Relaxed point defects in KBiO2 (C2/c)

Each is one defect in a periodic cell, named by the atoms that it adds and removes. Nearby atoms may have rearranged, and its site needn't be the most stable one. Unless it was free, the lattice is the bulk crystal's, which may come from another functional.

O in place of one Bi atom (Bi11K12O25, charge -2, atomic moments summing to 0.9 μB), loosely relaxed in r2SCAN:
48
Lattice="3.4057 -7.9589 -4.8993 -8.3767 3.9794 -4.8674 2.8839 3.9794 -9.788" pbc="T T T"
O -2.28 1.358 -16.673
K -0.799 -0.915 -16.018
O -3.089 0.514 -15.772
O -3.929 6.615 -13.85
O -0.746 3.273 -13.714
O 3.055 -0.466 -13.64
Bi -2.439 4.956 -13.502
K 1.518 -2.895 -13.431
Bi 1.463 0.908 -13.441
O -0.108 -0.479 -13.341
K -2.461 1.09 -13.336
O -3.969 3.513 -13.332
O -2.565 -3.401 -11.24
O 1.408 0.502 -11.167
Bi 3.6 -4.96 -11.09
K 3.859 -1.103 -11.128
O -2.564 4.635 -11.098
Bi -0.225 -0.814 -10.998
Bi -4.129 3.258 -11.016
O -5.721 4.619 -10.952
O -1.759 0.591 -10.899
K -0.143 3.057 -10.93
O 2.125 -3.492 -10.837
K -4.342 -1.256 -10.792
O -0.332 -0.441 -8.743
K 2.07 1.172 -8.658
O -4.26 3.577 -8.718
O 3.534 -4.59 -8.567
K -2.075 -2.946 -8.601
Bi -1.893 0.989 -8.577
K -5.819 1.097 -8.57
Bi -5.879 4.934 -8.592
Bi 2.063 -3.138 -8.526
O 0.373 -4.391 -8.427
O -3.508 -0.53 -8.349
O -0.264 2.79 -8.244
O -1.945 0.667 -6.289
O 1.854 -3.424 -6.225
K 0.319 -1.007 -6.219
Bi -7.486 3.043 -6.177
Bi 0.24 -4.766 -6.121
Bi -3.588 -0.798 -6.144
K -3.672 3.022 -6.119
O -1.328 -3.365 -5.993
O -5.152 0.598 -5.982
O 0.981 -0.457 -3.73
K -1.396 0.999 -3.615
O -0.684 0.346 -1.09

O in place of one Bi atom (Bi11K12O25, charge -4, atomic moments summing to 0.9 μB), loosely relaxed in r2SCAN:
48
Lattice="3.4057 -7.9589 -4.8993 -8.3767 3.9794 -4.8674 2.8839 3.9794 -9.788" pbc="T T T"
K -0.737 -0.968 -16.133
O -2.738 1.285 -16.034
O -3.466 6.523 -13.869
O 3.071 -0.479 -13.646
Bi 1.47 0.913 -13.567
O -0.723 3.216 -13.566
O -0.097 -0.478 -13.406
K -2.443 1.022 -13.429
Bi -2.323 4.733 -13.417
K 1.428 -2.859 -13.345
O -3.959 3.402 -13.19
Bi 4.311 -4.418 -11.615
O 1.358 0.613 -11.205
K 3.775 -0.837 -11.073
O -2.837 -3.224 -11.034
Bi -0.258 -0.732 -11.034
O -2.581 4.584 -10.989
O 2.517 -3.203 -10.926
O -1.781 0.647 -10.941
O -5.739 4.551 -10.856
K -4.211 -0.904 -10.838
K -0.168 3.076 -10.799
Bi -4.148 3.205 -10.841
O -0.356 -0.462 -8.759
Bi 2.299 -3.178 -8.715
O 3.743 -4.632 -8.612
K -1.807 -2.912 -8.595
K 2.059 0.834 -8.587
O 0.597 -4.434 -8.526
O 2.234 3.448 -8.538
O -4.374 3.562 -8.527
Bi -1.958 0.94 -8.408
K -5.906 1.109 -8.412
Bi -6.095 4.841 -8.413
O -3.655 -0.658 -8.32
O -0.58 2.77 -8.155
O -2.012 0.406 -6.295
O 1.927 -3.338 -6.176
Bi -3.731 -1.118 -6.197
K 0.329 -1.061 -6.213
O 2.38 -6.909 -6.131
Bi 0.456 -4.807 -6.14
O -1.247 -3.444 -6.043
K -3.779 2.877 -6.027
O -5.128 0.449 -5.864
Bi -8.02 3.517 -5.555
K -1.347 1.078 -3.847
O 0.862 -0.63 -3.624

K in place of one O atom (Bi12K13O23, charge +1), loosely relaxed in r2SCAN:
48
Lattice="3.4057 -7.9589 -4.8993 -8.3767 3.9794 -4.8674 2.8839 3.9794 -9.788" pbc="T T T"
O -3.096 0.58 -16.06
K -0.8 -1.062 -15.876
K 2.001 -2.231 -13.64
O 3.259 -0.084 -13.563
O -4.867 7.295 -13.579
Bi 5.418 -3.189 -13.521
O -0.82 3.424 -13.488
O 0.013 -0.442 -13.428
K -2.442 0.964 -13.449
Bi 1.509 1.064 -13.433
Bi -2.439 4.735 -13.257
O -4.038 3.368 -13.25
K -4.171 -1.191 -11.162
Bi -0.162 -1.028 -11.247
O 1.355 0.429 -11.179
O -2.564 -3.582 -11.084
Bi 3.732 -4.796 -10.978
O 2.02 -3.489 -11.003
K 3.784 -0.959 -11.008
O -1.834 0.218 -10.965
K -0.219 2.801 -10.974
Bi -4.37 3.07 -11.043
O -2.612 4.306 -10.954
O -5.832 4.557 -10.935
O 3.539 -4.332 -8.78
O -0.303 -0.974 -8.818
Bi 1.97 -2.946 -8.716
Bi -1.9 0.349 -8.712
K 1.913 1.022 -8.63
K -2.024 -3.143 -8.498
K -5.713 1.03 -8.49
Bi -5.745 4.694 -8.54
O 0.459 -4.375 -8.351
O -3.573 -0.872 -8.421
O 0.311 3.5 -8.436
K -2.39 3.302 -8.244
O 2.012 -3.086 -6.353
O -2.13 0.525 -6.309
Bi 0.488 -4.502 -6.124
K 0.252 -0.916 -6.106
Bi -7.581 3.046 -6.145
Bi -3.652 -0.889 -6.001
O -1.234 -3.3 -5.923
O -5.215 0.515 -5.832
K -3.794 2.814 -5.721
K -1.346 1.084 -3.668
O 0.922 -0.564 -3.535
O -0.799 0.437 -1.118

K in place of one O atom (Bi12K13O23, charge +3), relaxed in r2SCAN:
48
Lattice="3.4057 -7.9589 -4.8993 -8.3767 3.9794 -4.8674 2.8839 3.9794 -9.788" pbc="T T T"
Bi -2.674 0.696 -18.261
O -2.995 0.289 -16.014
K -0.601 -1.179 -15.871
K 2.41 -2.731 -13.74
O 3.21 -0.264 -13.674
O -0.897 3.302 -13.584
O -4.528 7.254 -13.647
K -2.342 0.848 -13.518
Bi 1.46 0.888 -13.503
Bi -2.44 4.672 -13.38
O 0.032 -0.684 -13.269
O -4.055 3.248 -13.142
K -0.194 -3.293 -13.01
Bi 3.702 -4.956 -11.178
O 2.106 -3.587 -11.125
K 3.727 -1.056 -11.07
O 1.459 0.607 -11.127
Bi -3.977 2.808 -11.052
K -0.103 2.881 -11.016
K -4.211 -0.954 -10.937
Bi -0.16 -0.708 -10.92
O -2.516 4.261 -10.931
O -1.816 0.62 -10.835
O -5.42 4.136 -10.173
O 3.522 -4.691 -8.804
Bi 2.088 -3.145 -8.745
K -1.892 -2.865 -8.65
O -0.327 -0.36 -8.659
K -5.878 1.15 -8.558
Bi -6.692 4.951 -8.63
O 0.386 -4.341 -8.468
Bi -1.967 0.911 -8.505
K 2.086 0.936 -8.502
O 0.694 3.309 -8.498
O -3.57 -0.447 -8.41
O -5.885 4.24 -6.737
O 1.991 -3.228 -6.429
Bi 0.395 -4.598 -6.212
K 0.226 -1.077 -6.209
O -2.103 0.508 -6.224
Bi -3.67 -0.885 -6.139
Bi -7.597 2.966 -6.134
O -1.297 -3.373 -6.032
K -3.644 2.699 -5.855
O -5.294 0.491 -5.847
O 0.44 -0.652 -3.59
K -1.691 1.025 -3.572
O -0.584 0.538 -1.031

K in place of one O atom (Bi12K13O23, charge +2, atomic moments summing to 0.6 μB), loosely relaxed in r2SCAN:
48
Lattice="3.4057 -7.9589 -4.8993 -8.3767 3.9794 -4.8674 2.8839 3.9794 -9.788" pbc="T T T"
O -1.127 -0.663 -18.533
Bi -2.693 0.714 -18.245
O -3.006 0.27 -16.015
K -0.609 -1.207 -15.881
K 2.384 -2.747 -13.754
O 3.203 -0.289 -13.664
O -0.882 3.305 -13.584
K -2.336 0.868 -13.524
Bi 1.449 0.855 -13.497
Bi -2.445 4.67 -13.362
O 0.045 -0.726 -13.301
O -4.018 3.26 -13.203
K -0.202 -3.349 -13.033
Bi 3.676 -4.972 -11.178
O 2.108 -3.574 -11.115
K 3.753 -1.046 -11.058
O 1.442 0.574 -11.136
Bi -4.031 2.759 -11.009
K -0.13 2.861 -11.024
O -2.546 4.251 -10.991
K -4.21 -0.926 -10.928
Bi -0.169 -0.754 -10.903
O -1.811 0.602 -10.842
O -5.45 4.176 -10.17
O 3.529 -4.676 -8.799
Bi 2.108 -3.109 -8.713
O -0.306 -0.386 -8.69
K -1.891 -2.857 -8.641
Bi -6.681 4.994 -8.62
O 0.406 -4.329 -8.457
K 2.095 0.923 -8.51
Bi -1.954 0.958 -8.529
K -5.875 1.143 -8.548
O 0.693 3.31 -8.505
O -3.525 -0.447 -8.413
O -5.888 4.267 -6.694
O 1.963 -3.243 -6.398
Bi 0.379 -4.623 -6.224
K 0.217 -1.072 -6.201
O -2.089 0.53 -6.21
Bi -3.648 -0.868 -6.146
Bi -7.589 2.996 -6.126
O -1.303 -3.388 -6.037
O -5.256 0.501 -5.897
K -3.648 2.704 -5.837
O 0.466 -0.629 -3.573
K -1.692 1.026 -3.567
O -0.586 0.562 -1.029

K in place of one Bi atom (Bi11K13O24, charge -1, atomic moments summing to 0.8 μB), relaxed in r2SCAN:
48
Lattice="3.4057 -7.9589 -4.8993 -8.3767 3.9794 -4.8674 2.8839 3.9794 -9.788" pbc="T T T"
O -3.142 0.473 -15.999
K -0.791 -0.939 -15.943
O -3.856 6.644 -13.764
O 3.111 -0.588 -13.572
O -0.762 3.552 -13.587
K 5.095 -2.642 -13.498
K -2.441 1.055 -13.476
Bi -2.483 4.914 -13.476
K 1.471 -2.938 -13.387
Bi 1.552 0.83 -13.425
O -0.072 -0.489 -13.321
O -3.995 3.474 -13.3
O -2.49 -3.413 -11.228
O -2.565 4.65 -11.158
O 1.417 0.516 -11.139
Bi 3.691 -4.884 -11.016
Bi -0.23 -0.789 -10.982
K -0.132 3.003 -10.97
Bi -4.094 3.202 -11.006
K -4.099 -1.067 -10.916
K 3.714 -1.071 -10.944
O -1.763 0.631 -10.9
O -5.707 4.529 -10.914
O 2.122 -3.433 -10.758
O -0.337 -0.428 -8.717
O -4.214 3.549 -8.714
K -1.913 -2.905 -8.594
K -5.782 1.124 -8.553
K 2.028 1.171 -8.596
Bi -5.824 4.905 -8.604
O 3.592 -4.474 -8.514
Bi 2.06 -3.101 -8.513
Bi -1.89 0.996 -8.542
O 0.403 -4.434 -8.394
O -3.558 -0.554 -8.33
O -0.186 2.902 -8.242
Bi 0.278 -4.812 -6.16
O 1.872 -3.465 -6.17
K 0.329 -1.004 -6.177
O -1.987 0.596 -6.242
Bi -7.424 3.072 -6.217
Bi -3.565 -0.794 -6.108
K -3.59 2.995 -6.084
O -1.284 -3.423 -5.961
O -5.195 0.571 -5.934
O 1.026 -0.495 -3.656
K -1.314 1.086 -3.63
O -0.587 0.415 -1.075

Bi in place of one O atom (Bi13K12O23, charge +1), loosely relaxed in r2SCAN:
48
Lattice="3.4057 -7.9589 -4.8993 -8.3767 3.9794 -4.8674 2.8839 3.9794 -9.788" pbc="T T T"
O -1.278 -0.623 -18.489
O -3.013 0.491 -16.005
K -0.705 -1.139 -15.876
O 3.16 -0.159 -13.593
O -0.873 3.45 -13.482
O -4.054 3.568 -13.467
Bi -2.41 4.844 -13.466
Bi 5.556 -3.191 -13.439
O -0.063 -0.493 -13.381
K -2.398 1.005 -13.43
Bi 1.415 1.004 -13.429
K 2.124 -2.45 -13.314
Bi -4.665 2.919 -11.438
O -2.55 -3.442 -11.227
O 1.369 0.457 -11.2
Bi -0.19 -0.971 -11.12
K 3.792 -0.954 -11.063
Bi 3.734 -4.816 -10.992
K -4.159 -1.034 -10.966
O -5.953 4.51 -10.979
O 2.123 -3.42 -10.873
K -0.292 2.903 -10.918
O -1.798 0.386 -10.836
O -2.911 4.127 -10.847
O -0.18 -0.848 -8.781
Bi -3.453 3.436 -8.823
O 3.605 -4.437 -8.7
K 1.921 1.114 -8.696
Bi 2.006 -3.054 -8.632
K -1.928 -2.988 -8.578
Bi -1.732 0.628 -8.571
Bi -6.044 4.944 -8.632
K -5.812 0.973 -8.492
O 0.489 3.488 -8.401
O 0.435 -4.433 -8.334
O -3.446 -0.608 -8.331
O 1.93 -3.28 -6.249
O -2.019 0.511 -6.153
Bi 0.336 -4.629 -6.078
K 0.193 -1.042 -6.089
Bi -3.582 -0.842 -6.059
Bi -7.513 3.105 -6.145
O -1.334 -3.353 -5.959
O -5.134 0.662 -5.854
K -3.518 2.902 -5.802
O 0.883 -0.544 -3.559
K -1.401 1.071 -3.567
O -0.739 0.464 -1.045

Bi in place of one O atom (Bi13K12O23, charge +3), loosely relaxed in r2SCAN:
48
Lattice="3.4057 -7.9589 -4.8993 -8.3767 3.9794 -4.8674 2.8839 3.9794 -9.788" pbc="T T T"
O -3.218 -0.273 -16.039
K -0.471 -1.105 -15.934
K 1.582 -2.572 -13.682
O -0.795 3.384 -13.602
O -4.754 7.155 -13.587
O 3.234 -0.401 -13.549
K -2.31 0.97 -13.537
Bi 5.628 -3.224 -13.408
Bi 1.61 0.936 -13.413
Bi -2.393 4.711 -13.44
O 0.002 -0.405 -13.319
O -3.966 3.232 -13.248
O 1.465 0.545 -11.11
Bi -3.971 2.946 -11.123
O -2.433 4.331 -11.146
O 1.943 -3.201 -10.975
K -4.031 -1.091 -10.994
K 3.72 -1.048 -11.022
Bi -0.145 -0.797 -11.035
K -0.144 2.87 -11.05
O -1.793 0.549 -10.863
O -2.366 -3.682 -10.845
O -5.409 4.391 -10.667
Bi -6.894 5.849 -9.658
O 3.509 -4.67 -8.672
O -0.274 -0.53 -8.708
O 0.32 3.825 -8.687
Bi -1.928 0.747 -8.594
Bi 2.09 -3.127 -8.542
K 2.082 0.897 -8.488
K -5.764 0.954 -8.515
K -1.778 -2.918 -8.435
O -3.504 -0.621 -8.401
O 0.489 -4.443 -8.323
Bi -5.077 4.406 -7.975
Bi -0.307 3.185 -6.772
O 2.036 -3.31 -6.256
O -1.995 0.433 -6.227
K 0.348 -1.099 -6.081
Bi -3.576 -0.927 -6.105
Bi 0.486 -4.733 -6.044
Bi -7.509 3.052 -6.025
O -1.164 -3.432 -5.894
O -5.203 0.43 -5.92
O 2.831 -7.369 -5.837
K -3.504 2.667 -5.74
O 1.303 -0.265 -3.473
K -1.482 0.948 -3.5

Bi in place of one O atom (Bi13K12O23, charge -1), loosely relaxed in r2SCAN:
48
Lattice="3.4057 -7.9589 -4.8993 -8.3767 3.9794 -4.8674 2.8839 3.9794 -9.788" pbc="T T T"
O -1.33 -0.585 -18.439
O -3.023 0.52 -15.99
K -0.72 -1.136 -15.86
O 3.113 -0.276 -13.583
O -0.86 3.475 -13.571
O -4.164 3.805 -13.633
Bi -2.425 4.931 -13.569
Bi 5.52 -3.155 -13.439
K 1.931 -2.552 -13.363
O -0.079 -0.437 -13.388
K -2.391 1.024 -13.419
Bi 1.448 0.996 -13.444
Bi -4.37 3.145 -11.444
O -2.661 4.497 -11.448
O 1.356 0.517 -11.201
O -2.609 -3.44 -11.118
Bi -0.171 -0.952 -11.101
K 3.761 -1.015 -11.098
Bi 3.726 -4.789 -10.962
K -4.1 -1.059 -10.985
O -5.89 4.556 -10.954
K -0.403 2.957 -10.93
O 2.145 -3.381 -10.809
O -1.78 0.381 -10.847
O -0.125 -0.883 -8.796
O 3.655 -4.425 -8.681
K 1.875 1.135 -8.664
Bi -3.577 3.133 -8.657
K -1.869 -3.064 -8.571
Bi -5.948 4.809 -8.564
Bi 2.078 -3.013 -8.518
Bi -1.758 0.572 -8.512
K -5.799 0.768 -8.509
O -3.349 -0.802 -8.365
O 0.458 3.525 -8.377
O 0.515 -4.43 -8.292
O 1.973 -3.398 -6.205
O -1.944 0.372 -6.159
Bi 0.355 -4.722 -6.077
K 0.333 -1.09 -6.087
Bi -7.532 3.087 -6.101
O -1.268 -3.395 -5.971
Bi -3.545 -0.987 -6.029
O -5.116 0.38 -6.044
K -3.439 2.732 -5.678
K -1.37 1.03 -3.577
O 0.82 -0.572 -3.498
O -0.778 0.445 -1.027

Bi in place of one O atom (Bi13K12O23, charge -3), loosely relaxed in r2SCAN:
48
Lattice="3.4057 -7.9589 -4.8993 -8.3767 3.9794 -4.8674 2.8839 3.9794 -9.788" pbc="T T T"
O -1.331 -0.563 -18.387
O -3.034 0.536 -15.933
K -0.716 -1.133 -15.836
O -4.176 3.834 -13.688
O 3.115 -0.227 -13.583
O -0.872 3.496 -13.576
Bi -2.434 4.97 -13.634
Bi 5.55 -3.119 -13.417
O -0.074 -0.407 -13.371
K -2.396 1.024 -13.383
Bi 1.467 1.085 -13.404
K 1.977 -2.532 -13.315
Bi -4.38 3.183 -11.503
O -2.667 4.539 -11.511
Bi -0.224 -1.006 -11.182
O 1.31 0.518 -11.225
O -2.66 -3.458 -11.107
K 3.744 -1.029 -11.113
O -5.858 4.613 -11.111
Bi 3.781 -4.844 -10.95
K -4.123 -1.044 -10.959
K -0.425 2.987 -10.91
O 2.159 -3.471 -10.825
O -1.798 0.365 -10.839
O -0.172 -0.879 -8.72
K 1.847 1.144 -8.73
Bi -3.599 3.211 -8.672
O 3.642 -4.417 -8.646
K -1.857 -3.093 -8.599
Bi 2.052 -3.018 -8.546
Bi -1.755 0.56 -8.497
K -5.796 0.805 -8.52
O -3.352 -0.823 -8.356
Bi -5.903 4.928 -8.434
O 0.533 -4.479 -8.317
O 0.484 3.534 -8.34
O 1.949 -3.398 -6.23
Bi 0.337 -4.746 -6.072
O -5.116 0.3 -6.068
O -1.944 0.318 -6.149
Bi -7.581 2.996 -6.131
O -1.256 -3.401 -5.998
Bi -3.534 -1.072 -6.019
K 0.39 -1.059 -6.048
K -3.345 2.648 -5.711
K -1.344 1.002 -3.551
O 0.85 -0.567 -3.447
O -0.795 0.423 -0.989

Bi in place of one O atom (Bi13K12O23, charge +2, atomic moments summing to 0.7 μB), loosely relaxed in r2SCAN:
48
Lattice="3.4057 -7.9589 -4.8993 -8.3767 3.9794 -4.8674 2.8839 3.9794 -9.788" pbc="T T T"
O -3.288 -0.145 -16.123
K -0.505 -1.091 -15.922
Bi -3.505 -1.922 -14.549
K 1.573 -2.589 -13.681
O -0.783 3.404 -13.58
O -4.752 7.178 -13.612
O 3.23 -0.426 -13.527
K -2.305 1.007 -13.487
Bi 5.625 -3.196 -13.421
Bi 1.639 0.942 -13.389
Bi -2.415 4.701 -13.426
O 0.018 -0.375 -13.317
O -3.983 3.24 -13.255
O 1.485 0.522 -11.108
K -0.164 2.835 -11.068
Bi -4.044 2.952 -11.095
O -2.463 4.309 -11.139
K -3.982 -1.135 -10.979
K 3.733 -1.141 -11.017
Bi -0.126 -0.836 -11.046
O -2.301 -3.77 -10.861
O 1.95 -3.319 -10.915
O -1.779 0.496 -10.874
O -5.444 4.441 -10.704
O 0.351 3.838 -8.775
O -0.274 -0.548 -8.702
Bi 2.079 -3.104 -8.557
Bi -1.959 0.7 -8.608
O 3.572 -4.55 -8.513
K -5.748 0.902 -8.483
K 2.083 0.92 -8.5
K -1.773 -2.958 -8.444
O -3.505 -0.713 -8.379
O 0.506 -4.463 -8.313
Bi -5.041 4.343 -8.047
Bi -0.342 3.096 -6.884
O 2.007 -3.271 -6.227
O -2.009 0.416 -6.234
Bi -3.565 -0.966 -6.072
Bi -7.503 3.082 -6.071
Bi 0.495 -4.721 -6.044
K 0.371 -1.027 -6.046
O 2.856 -7.333 -5.87
O -1.16 -3.425 -5.881
O -5.209 0.366 -5.907
K -3.509 2.632 -5.741
O 1.239 -0.076 -3.46
K -1.449 0.989 -3.511

Bi in place of one K atom (Bi25K23O48, charge +2), loosely relaxed in r2SCAN:
96
Lattice="1.0435 -7.9589 9.7773 1.0435 7.9589 9.7773 -12.3042 0 -4.8567" pbc="T T T"
O -11.552 -0.523 -3.773
O -5.41 0.556 -1.364
K -10.913 -1.046 -1.232
Bi -7.003 -0.817 -1.206
O -8.595 0.55 -1.06
O -11.158 3.494 0.938
O -10.979 -4.518 1.115
O -7.103 -0.492 1.086
K -8.639 -2.955 1.194
Bi -0.852 0.826 1.223
Bi -8.694 0.865 1.216
K -4.784 1.035 1.224
O -10.301 -0.512 1.327
O -2.452 -0.526 1.365
Bi -10.394 -0.927 3.533
O -8.839 0.48 3.528
O -0.959 0.509 3.523
O -4.856 -3.508 3.571
K -10.435 2.903 3.645
O -4.895 4.542 3.559
K -10.334 -5.082 3.651
Bi -6.493 -4.824 3.699
K -6.451 -1.045 3.653
Bi -2.553 -0.858 3.664
K -2.621 2.883 3.713
Bi -6.459 3.128 3.669
O -8.059 -3.414 3.807
O -4.152 0.504 3.805
O -8.095 4.443 3.79
O -6.693 -4.491 5.999
O -10.639 -0.889 6.014
O -2.669 -0.542 5.958
O -6.62 3.418 5.968
K -8.179 -6.913 6.147
Bi -0.227 -3.138 6.081
Bi -8.184 -3.012 6.075
Bi -4.271 0.815 6.108
K -8.191 0.995 6.108
K -0.355 1.041 6.091
Bi -8.222 4.77 6.094
Bi -0.433 4.845 6.146
O -10.015 -4.148 6.151
K -4.24 -2.964 6.158
O -1.98 3.457 6.244
K -4.331 4.999 6.173
O -5.861 -0.552 6.263
O -9.821 3.398 6.275
O -1.802 -4.495 6.434
O -8.368 -3.44 8.358
O -4.356 0.504 8.425
O -8.3 4.472 8.406
O -0.444 4.509 8.352
Bi -9.992 -4.745 8.476
K -2.049 -1.045 8.494
K -5.952 -4.975 8.571
K -9.861 -1.045 8.643
Bi -5.954 -0.856 8.572
K -5.961 2.906 8.571
Bi -9.866 3.1 8.57
Bi -2.046 3.11 8.569
K -2.049 6.918 8.602
Bi -1.919 -4.758 8.67
O -0.287 -3.384 8.658
O 0.336 0.438 8.696
O -7.553 0.504 8.717
O -3.618 4.476 8.732
O -3.535 -3.446 8.789
O -6.056 -0.556 10.881
O -2.103 3.401 10.862
O -1.879 -4.125 10.995
K -7.669 -2.964 10.986
Bi 0.192 -2.913 10.996
Bi 0.194 0.621 11.002
Bi -7.647 0.813 11.035
K -3.735 1.005 11.029
Bi -3.703 4.774 11.044
K 0.193 5.013 11.002
O -5.207 -4.503 11.141
Bi -3.731 -3.01 11.068
O -1.245 -0.926 11.121
O -9.246 -0.549 11.187
O -5.303 3.424 11.174
O 0.68 -3.366 13.327
O 0.057 0.42 13.304
O -7.76 0.503 13.341
K -5.464 -1.05 13.49
Bi -9.357 -0.86 13.483
K -1.487 2.893 13.493
Bi -1.521 -0.94 13.618
O -3.072 0.466 13.597
O 0.828 4.488 13.647
O -1.624 -0.519 15.819
Bi -3.229 0.864 15.917
K 0.744 1.028 15.906
O -4.818 -0.496 16.052
O 1.351 0.504 18.48

One O vacancy (Bi24K24O47, charge +2), relaxed in r2SCAN:
95
Lattice="1.0435 -7.9589 9.7773 1.0435 7.9589 9.7773 -12.3042 0 -4.8567" pbc="T T T"
O -11.564 -0.528 -3.778
O -5.402 0.479 -1.349
K -10.946 -1.069 -1.188
Bi -6.999 -0.874 -1.209
O -8.608 0.497 -0.998
O -11.034 -4.489 1.122
O -7.085 -0.539 1.109
O -11.053 3.428 1.084
K -8.646 -3.005 1.204
Bi -8.624 0.848 1.235
Bi -0.864 0.826 1.224
K -4.741 1.04 1.236
O -2.439 -0.557 1.379
O -10.291 -0.553 1.484
O -0.945 0.509 3.539
O -4.892 4.529 3.536
O -4.881 -3.527 3.564
Bi -10.3 -0.906 3.587
O -8.746 0.453 3.597
K -10.431 -5.045 3.697
Bi -6.527 -4.83 3.707
K -6.402 -1.095 3.664
Bi -2.537 -0.857 3.686
K -10.372 2.918 3.694
K -2.573 2.916 3.657
Bi -6.464 3.145 3.701
O -8.094 -3.424 3.82
O -4.135 0.502 3.822
O -8.084 4.479 3.836
O -6.641 -4.468 5.991
O -2.65 -0.514 5.993
O -6.592 3.487 6.004
K -8.221 -6.915 6.15
Bi -8.218 -3.099 6.122
Bi -0.33 -3.137 6.125
K -4.27 -2.92 6.147
Bi -4.27 0.826 6.115
K -0.322 1.022 6.101
K -8.074 1.145 6.13
Bi -8.214 4.823 6.131
Bi -0.305 4.824 6.113
K -4.272 5.018 6.13
O -5.872 -0.535 6.249
O -1.924 3.461 6.204
O -1.92 -4.497 6.305
O -9.847 -4.417 6.257
O -9.792 3.426 6.286
O -8.323 -3.424 8.411
O -0.437 -3.434 8.435
O -4.405 0.491 8.421
Bi -2.032 3.028 8.401
O -0.442 4.391 8.409
O -8.307 4.501 8.434
Bi -9.921 -4.79 8.546
K -5.97 -5.009 8.559
Bi -2.022 -4.825 8.587
K -2.083 -1.08 8.554
K -9.899 -1.026 8.643
Bi -6.003 -0.873 8.552
K -5.967 2.914 8.575
Bi -9.894 3.13 8.598
K -2.028 6.872 8.561
O -3.641 -3.485 8.709
O -7.606 0.49 8.687
O -3.577 4.384 8.738
O 0.511 0.451 9.054
O -2.157 -4.47 10.879
O -6.149 -0.576 10.862
O -2.039 3.08 10.901
Bi -3.79 -3.146 10.998
K -7.677 -2.955 11.029
K 0.082 -2.942 11.002
Bi -7.71 0.817 11.01
K -3.945 0.984 11.026
Bi -0.314 1.243 11.016
Bi -3.575 4.621 11.05
K 0.212 5.029 10.989
O -1.597 -0.357 11.098
O -5.357 -4.543 11.165
O -9.315 -0.529 11.161
O -5.294 3.443 11.165
O 0.059 0.577 13.115
O -7.799 0.523 13.315
Bi -1.579 -0.807 13.435
K -5.49 -1.056 13.474
Bi -9.383 -0.851 13.477
O 0.816 -3.39 13.581
O -3.142 0.558 13.61
K -1.565 2.993 13.623
O 0.798 4.478 13.594
O -1.612 -0.499 15.697
Bi -3.232 0.852 15.929
K 0.707 1.066 15.885
O -4.827 -0.512 16.068
O 1.318 0.501 18.476

K in place of one Bi atom (Bi23K25O48, charge -2), loosely relaxed in r2SCAN:
96
Lattice="1.0435 -7.9589 9.7773 1.0435 7.9589 9.7773 -12.3042 0 -4.8567" pbc="T T T"
K -11.026 -0.984 -1.257
O -5.411 0.537 -1.339
Bi -7.006 -0.832 -1.199
O -8.603 0.535 -1.065
O -11.041 -4.464 1.122
O -7.138 -0.503 1.107
O -11.053 3.453 1.123
Bi -8.731 0.861 1.236
K -0.864 1.026 1.224
K -8.708 -2.924 1.256
K -4.766 0.988 1.305
O -10.323 -0.505 1.389
O -2.889 -0.967 1.55
O -8.83 0.538 3.546
O -4.868 4.48 3.545
Bi -6.475 -4.826 3.628
O -4.885 -3.442 3.553
K -10.417 -5.123 3.661
K -6.47 -1.046 3.707
Bi -2.566 -0.893 3.681
Bi -10.418 -0.831 3.689
O -1.041 0.506 3.695
K -2.549 2.847 3.717
K -10.41 2.984 3.716
O -8.099 -3.487 3.829
Bi -6.491 3.143 3.754
O -8.083 4.527 3.831
O -4.187 0.508 3.915
O -10.082 6.986 5.829
O -6.613 -4.518 5.999
O -10.527 -0.496 5.987
O -6.582 3.487 5.973
K -8.209 -6.972 6.079
Bi -8.231 -3.206 6.126
Bi -0.348 -3.119 6.101
K -4.262 -2.906 6.135
K -8.165 1.088 6.127
Bi -8.223 4.93 6.134
Bi -0.321 4.851 6.133
K -4.26 5.038 6.124
O -2.722 -0.529 6.174
Bi -4.258 0.841 6.158
K -0.414 1.033 6.17
O -9.844 -4.578 6.279
O -1.921 -4.515 6.255
O -5.874 -0.523 6.287
O -9.764 3.492 6.298
O -1.932 3.509 6.26
O -8.319 -3.529 8.437
O -0.435 -3.47 8.427
O -0.433 4.498 8.417
Bi -2 -4.869 8.542
K -9.85 -1.069 8.508
O -4.391 0.532 8.502
O -8.303 4.57 8.469
K -5.965 -5.021 8.578
Bi -9.926 -4.866 8.612
K -2.077 -1.068 8.627
Bi -5.964 -0.838 8.579
O -7.524 0.549 8.647
K -5.963 2.959 8.58
Bi -9.856 3.175 8.585
Bi -2.062 3.173 8.568
K -1.945 6.981 8.634
O -3.608 -3.531 8.714
O 0.287 0.525 8.712
O -3.617 4.567 8.692
O -2.091 -4.575 10.875
O -6.055 -0.517 10.866
O -2.159 3.494 10.86
Bi -3.703 -3.203 11.024
K -7.67 -2.899 11.019
K 0.191 -2.914 11.002
O -9.207 -0.54 10.958
Bi -7.68 0.835 10.993
Bi 0.182 0.867 11.002
K -3.763 1.082 11.022
Bi -3.703 4.929 11.026
K 0.185 5.101 11.009
O -5.323 -4.512 11.16
O -1.404 -0.504 11.161
O -5.34 3.481 11.186
O -7.745 0.506 13.24
O 0.09 0.524 13.294
K -5.46 -1.04 13.441
K -1.514 2.976 13.441
Bi -9.358 -0.902 13.479
Bi -1.508 -0.833 13.464
O 0.811 -3.468 13.583
O -3.099 0.533 13.602
O 0.817 4.5 13.593
O -1.613 -0.505 15.763
K 0.787 1.021 15.844
Bi -3.205 0.861 15.912
O -4.796 -0.505 16.047
O 1.419 0.493 18.313
